Relaxed structures: Pnma MoO3(100) on P-3m1 MgCl2(0001)

5 cells of MoO3(100) on 6 of MgCl2(0001), with [010] along [11-20]; the film is strained by −2.0% and −3.7% in the plane and +3.3% along its normal. The learned potential PET-MAD placed the film on the substrate, for up to three pairs of terminations. DFT then relaxed up to 6 Å on each side of the interface, with the rest of the substrate held and the rest of the film rigid, and the same atoms of each slab alone.

The interface (48 Cl, 24 Mg, 30 Mo and 90 O atoms), relaxed in r2SCAN+rVV10:
192
Lattice="3.6148 0 0 0 18.7829 0 0 0 57.6" pbc="T T F"
Cl 1.804 1.04 6.999
Cl 3.611 4.17 6.999
Cl 1.804 7.301 6.999
Cl 3.611 10.431 6.999
Cl 1.804 13.562 6.999
Cl 3.611 16.692 6.999
Mg 1.801 3.126 8.377
Mg 3.608 6.256 8.377
Mg 1.801 9.387 8.377
Mg 3.608 12.517 8.377
Mg 1.801 15.648 8.377
Mg 3.608 18.778 8.377
Cl 3.61 2.082 9.742
Cl 1.803 5.213 9.742
Cl 3.61 8.343 9.742
Cl 1.803 11.474 9.742
Cl 3.61 14.604 9.742
Cl 1.803 17.735 9.742
Cl 1.807 1.044 12.835
Cl 0 4.174 12.835
Cl 1.807 7.304 12.835
Cl 0 10.435 12.835
Cl 1.807 13.565 12.835
Cl 0 16.696 12.835
Mg 0 0 14.201
Mg 1.807 3.131 14.201
Mg 0 6.261 14.201
Mg 1.807 9.391 14.201
Mg 0 12.522 14.201
Mg 1.807 15.652 14.201
Cl 0 2.087 15.567
Cl 1.807 5.218 15.567
Cl 0 8.348 15.567
Cl 1.807 11.478 15.567
Cl 0 14.609 15.567
Cl 1.807 17.739 15.567
Cl 1.807 1.044 18.68
Cl 0 4.174 18.68
Cl 1.807 7.304 18.68
Cl 0 10.435 18.68
Cl 1.807 13.565 18.68
Cl 0 16.696 18.68
Mg 0 0 20.046
Mg 1.807 3.131 20.046
Mg 0 6.261 20.046
Mg 1.807 9.391 20.046
Mg 0 12.522 20.046
Mg 1.807 15.652 20.046
Cl 0 2.087 21.412
Cl 1.807 5.218 21.412
Cl 0 8.348 21.412
Cl 1.807 11.478 21.412
Cl 0 14.609 21.412
Cl 1.807 17.739 21.412
Cl 1.811 1.052 24.423
Cl 3.613 4.204 24.484
Cl 3.612 16.672 24.455
Cl 1.808 7.327 24.582
Cl 0 10.425 24.617
Cl 1.811 13.535 24.551
Mg 3.61 0 25.787
Mg 1.812 3.123 25.824
Mg 3.611 6.252 25.927
Mg 1.811 15.66 25.853
Mg 1.811 9.39 25.997
Mg 3.614 12.53 25.956
Cl 0.015 2.066 27.174
Cl 1.792 17.767 27.169
Cl 1.796 5.165 27.259
Cl 1.801 11.502 27.347
Cl 0.013 14.658 27.257
Cl 0.009 8.316 27.351
O 2.575 2.41 30.122
O 2.725 6.181 30.128
O 2.658 9.897 30.122
O 2.612 13.657 30.121
O 2.754 17.4 30.126
Mo 2.61 2.309 31.784
Mo 2.702 6.069 31.789
Mo 2.66 9.819 31.786
Mo 2.633 13.575 31.784
Mo 2.72 17.329 31.789
O 2.663 0.564 32.069
O 2.667 4.324 32.075
O 2.668 8.08 32.099
O 2.664 11.833 32.083
O 2.671 15.587 32.092
O 0.829 2.538 32.363
O 0.877 6.296 32.365
O 0.857 10.053 32.357
O 0.842 13.806 32.358
O 0.888 17.564 32.364
O 2.655 2.485 34.281
O 2.67 6.241 34.283
O 2.663 10 34.283
O 2.657 13.755 34.283
O 2.673 17.513 34.282
O 0.856 0.703 34.546
O 0.856 4.459 34.545
O 0.858 8.216 34.545
O 0.853 11.973 34.545
O 0.856 15.729 34.546
Mo 0.848 2.722 34.855
Mo 0.866 6.479 34.855
Mo 0.857 10.236 34.855
Mo 0.85 13.992 34.856
Mo 0.869 17.749 34.856
O 0.859 2.641 36.522
O 0.859 6.397 36.522
O 0.859 10.154 36.522
O 0.859 13.91 36.522
O 0.859 17.667 36.522
O 2.667 0.761 37.16
O 2.667 4.518 37.16
O 2.667 8.274 37.16
O 2.667 12.031 37.16
O 2.667 15.787 37.16
Mo 2.667 0.84 38.831
Mo 2.667 4.597 38.831
Mo 2.667 8.353 38.831
Mo 2.667 12.11 38.831
Mo 2.667 15.866 38.831
O 2.668 2.57 39.135
O 2.668 6.327 39.135
O 2.668 10.083 39.135
O 2.668 13.84 39.135
O 2.668 17.597 39.135
O 0.861 0.603 39.406
O 0.861 4.359 39.406
O 0.861 8.116 39.406
O 0.861 11.872 39.406
O 0.861 15.629 39.406
O 2.662 0.644 41.298
O 2.662 4.4 41.298
O 2.662 8.157 41.298
O 2.662 11.914 41.298
O 2.662 15.67 41.298
O 0.854 2.431 41.573
O 0.854 6.188 41.573
O 0.854 9.944 41.573
O 0.854 13.701 41.573
O 0.854 17.457 41.573
Mo 0.855 0.404 41.872
Mo 0.855 4.161 41.872
Mo 0.855 7.917 41.872
Mo 0.855 11.674 41.872
Mo 0.855 15.43 41.872
O 0.857 0.488 43.543
O 0.857 4.244 43.543
O 0.857 8.001 43.543
O 0.857 11.757 43.543
O 0.857 15.514 43.543
O 2.662 2.365 44.196
O 2.662 6.121 44.196
O 2.662 9.878 44.196
O 2.662 13.634 44.196
O 2.662 17.391 44.196
Mo 2.66 2.283 45.864
Mo 2.66 6.04 45.864
Mo 2.66 9.796 45.864
Mo 2.66 13.553 45.864
Mo 2.66 17.309 45.864
O 2.651 0.547 46.168
O 2.651 4.303 46.168
O 2.651 8.06 46.168
O 2.651 11.816 46.168
O 2.651 15.573 46.168
O 0.847 2.516 46.433
O 0.847 6.273 46.433
O 0.847 10.029 46.433
O 0.847 13.786 46.433
O 0.847 17.542 46.433
O 2.654 2.461 48.351
O 2.654 6.217 48.351
O 2.654 9.974 48.351
O 2.654 13.73 48.351
O 2.654 17.487 48.351
O 0.846 0.671 48.639
O 0.846 4.427 48.639
O 0.846 8.184 48.639
O 0.846 11.94 48.639
O 0.846 15.697 48.639
Mo 0.847 2.682 48.937
Mo 0.847 6.438 48.937
Mo 0.847 10.195 48.937
Mo 0.847 13.951 48.937
Mo 0.847 17.708 48.937
O 0.848 2.596 50.599
O 0.848 6.353 50.599
O 0.848 10.11 50.599
O 0.848 13.866 50.599
O 0.848 17.623 50.599

The strained slab of Pnma MoO3(100) alone (30 Mo and 90 O atoms), relaxed in r2SCAN+rVV10:
120
Lattice="3.6148 0 0 0 18.7829 0 0 0 33.6" pbc="T T F"
O 2.658 2.403 6.606
O 2.665 6.159 6.606
O 2.661 9.917 6.606
O 2.656 13.671 6.606
O 2.664 17.431 6.606
Mo 2.659 2.318 8.268
Mo 2.665 6.075 8.268
Mo 2.661 9.831 8.268
Mo 2.657 13.588 8.268
Mo 2.663 17.345 8.268
O 2.664 0.577 8.576
O 2.665 4.333 8.573
O 2.664 8.09 8.577
O 2.661 11.846 8.574
O 2.662 15.603 8.575
O 0.855 2.556 8.845
O 0.858 6.313 8.846
O 0.855 10.069 8.846
O 0.852 13.826 8.845
O 0.854 17.582 8.846
O 2.664 2.485 10.771
O 2.665 6.242 10.771
O 2.665 9.998 10.772
O 2.666 13.755 10.771
O 2.667 17.511 10.772
O 0.857 0.71 11.034
O 0.856 4.466 11.035
O 0.856 8.223 11.034
O 0.857 11.979 11.035
O 0.857 15.736 11.034
Mo 0.859 2.729 11.345
Mo 0.859 6.486 11.345
Mo 0.859 10.242 11.345
Mo 0.86 13.999 11.345
Mo 0.861 17.755 11.345
O 0.859 2.641 13.011
O 0.859 6.398 13.011
O 0.859 10.154 13.011
O 0.859 13.911 13.011
O 0.859 17.667 13.011
O 2.668 0.761 13.65
O 2.668 4.518 13.65
O 2.668 8.275 13.65
O 2.668 12.031 13.65
O 2.668 15.788 13.65
Mo 2.668 0.841 15.321
Mo 2.668 4.597 15.321
Mo 2.668 8.354 15.321
Mo 2.668 12.11 15.321
Mo 2.668 15.867 15.321
O 2.669 2.571 15.624
O 2.669 6.327 15.624
O 2.669 10.084 15.624
O 2.669 13.84 15.624
O 2.669 17.597 15.624
O 0.862 0.603 15.895
O 0.862 4.359 15.895
O 0.862 8.116 15.895
O 0.862 11.873 15.895
O 0.862 15.629 15.895
O 2.663 0.644 17.787
O 2.663 4.401 17.787
O 2.663 8.157 17.787
O 2.663 11.914 17.787
O 2.663 15.671 17.787
O 0.855 2.432 18.062
O 0.855 6.188 18.062
O 0.855 9.945 18.062
O 0.855 13.701 18.062
O 0.855 17.458 18.062
Mo 0.856 0.405 18.362
Mo 0.856 4.161 18.362
Mo 0.856 7.918 18.362
Mo 0.856 11.674 18.362
Mo 0.856 15.431 18.362
O 0.858 0.488 20.033
O 0.858 4.245 20.033
O 0.858 8.001 20.033
O 0.858 11.758 20.033
O 0.858 15.514 20.033
O 2.663 2.365 20.685
O 2.663 6.122 20.685
O 2.663 9.878 20.685
O 2.663 13.635 20.685
O 2.663 17.392 20.685
Mo 2.661 2.284 22.353
Mo 2.661 6.04 22.353
Mo 2.661 9.797 22.353
Mo 2.661 13.553 22.353
Mo 2.661 17.31 22.353
O 2.652 0.547 22.658
O 2.652 4.304 22.658
O 2.652 8.06 22.658
O 2.652 11.817 22.658
O 2.652 15.573 22.658
O 0.848 2.517 22.922
O 0.848 6.273 22.922
O 0.848 10.03 22.922
O 0.848 13.786 22.922
O 0.848 17.543 22.922
O 2.655 2.461 24.84
O 2.655 6.218 24.84
O 2.655 9.974 24.84
O 2.655 13.731 24.84
O 2.655 17.487 24.84
O 0.847 0.671 25.128
O 0.847 4.428 25.128
O 0.847 8.184 25.128
O 0.847 11.941 25.128
O 0.847 15.697 25.128
Mo 0.848 2.682 25.426
Mo 0.848 6.439 25.426
Mo 0.848 10.195 25.426
Mo 0.848 13.952 25.426
Mo 0.848 17.709 25.426
O 0.849 2.597 27.088
O 0.849 6.353 27.088
O 0.849 10.11 27.088
O 0.849 13.867 27.088
O 0.849 17.623 27.088
